Relaxed point defects in Cd4Zn12Se15 (I-43m)

Each is one defect in a periodic cell, named by the atoms that it adds and removes. Nearby atoms may have rearranged, and its site needn't be the most stable one. Unless it was free, the lattice is the bulk crystal's, which may come from another functional.

One Cd vacancy (Cd7Se30Zn24), relaxed in r2SCAN:
61
Lattice="0 0 -11.3339 0 11.3339 0 11.3339 11.3339 -11.3339" pbc="T T T"
Zn 9.955 15.568 -21.173
Se 8.554 11.4 -19.855
Se 8.51 17.062 -19.836
Zn 9.969 18.471 -18.478
Zn 9.955 12.828 -18.434
Cd 6.807 15.881 -18.121
Se 8.488 8.488 -17.071
Se 11.328 16.993 -17.009
Se 8.51 14.166 -16.94
Cd 4.547 4.547 -15.861
Cd 6.771 6.771 -15.897
Zn 9.88 9.88 -15.612
Zn 7.108 12.701 -15.56
Zn 9.969 15.524 -15.53
Se 2.832 5.728 -14.158
Se 5.597 8.488 -14.18
Se 8.499 11.277 -14.169
Se 5.728 14.166 -14.158
Se 8.488 16.931 -14.18
Se 11.277 19.833 -14.169
Se 2.812 11.4 -14.114
Zn 7.056 9.88 -12.788
Zn 9.88 18.39 -12.788
Zn 1.495 4.234 -12.713
Zn 4.19 7.137 -12.699
Zn 4.234 12.828 -12.713
Zn 7.137 15.524 -12.699
Cd 10.291 12.368 -12.377
Se 8.499 8.499 -11.391
Se 2.75 2.75 -11.273
Se 0.012 5.676 -11.322
Se 5.659 5.659 -11.34
Se 2.812 8.554 -11.267
Se 5.676 11.346 -11.322
Se 8.554 14.146 -11.267
Cd 10.291 10.291 -10.3
Zn 4.176 4.176 -9.99
Zn 7.108 7.108 -9.967
Zn 1.463 7.074 -9.871
Zn 7.074 12.797 -9.871
Zn 4.234 9.955 -9.839
Se 0.061 2.75 -8.584
Se 2.75 11.395 -8.584
Se 2.853 5.606 -8.481
Se 5.728 8.51 -8.502
Se 0.066 8.554 -8.522
Se 5.606 14.187 -8.481
Zn 1.344 4.176 -7.158
Zn 4.176 12.678 -7.158
Zn 1.495 9.955 -7.1
Zn 7.137 9.969 -7.144
Cd 4.547 6.807 -6.787
Se 0.012 0.012 -5.658
Se 2.853 2.853 -5.728
Se 5.659 11.328 -5.675
Se 2.832 8.51 -5.606
Zn 1.463 1.463 -4.26
Zn 1.367 7.108 -4.226
Zn 4.19 9.969 -4.196
Se 0.066 2.812 -2.78
Cd 1.034 10.291 -1.043
